Relaxed surfaces of NaY2Hf4C2N5 (R-3m)

Miller indices refer to the conventional cell with roughly a = 3.3 Å, c = 57.7 Å. A slab's termination, or an adsorbate's site, needn't be the most stable one. Unless it was free, the lattice is the bulk crystal's, which may come from another functional.

A (0001) slab (4 C, 8 Hf, 10 N, 2 Na and 4 Y atoms), relaxed in r2SCAN:
28
Lattice="3.3185 0 0 0 5.7478 0 0 0 34.6284" pbc="T T F"
Na 0 5.705 7.959
N 1.659 0.928 9.401
N 0 3.866 9.47
Hf 0 1.946 10.318
Hf 1.659 4.773 10.403
C 0 0.003 11.908
C 1.659 2.872 11.885
Hf 1.659 0.961 13.05
Hf 0 3.829 13.069
N 0 1.922 14.447
N 1.659 4.785 14.447
Y 0 0.001 15.871
Y 1.659 2.873 15.876
N 1.659 0.958 17.314
N 0 3.832 17.314
Y 0 1.915 18.757
Y 1.659 4.791 18.753
N 1.659 2.879 20.181
N 0 5.742 20.181
Hf 1.659 0.955 21.578
Hf 0 3.835 21.56
C 0 1.913 22.72
C 1.659 4.792 22.744
Hf 1.659 2.89 24.225
Hf 0 5.718 24.31
N 1.659 0.988 25.228
N 0 3.798 25.158
Na 0 1.959 26.669

A (0001) slab (2 C, 4 Hf, 5 N, 1 Na and 2 Y atoms), relaxed in r2SCAN with the first 7 atoms held:
14
Lattice="3.3185 0 0 -1.6592 2.8739 0 0 0 32.8595" pbc="T T F"
C 0 0 11.891
Hf 1.659 0.958 13.055
N 0 1.916 14.444
Y 0 0 15.872
N 1.659 0.958 17.314
Y 0 1.916 18.757
N 0 0 20.184
Na 0 0 7.781
N 1.659 0.958 9.384
Hf 0 1.916 10.389
Hf 1.659 0.958 21.583
C 0 1.916 22.698
Hf 0 0 24.315
N 1.659 0.958 25.053
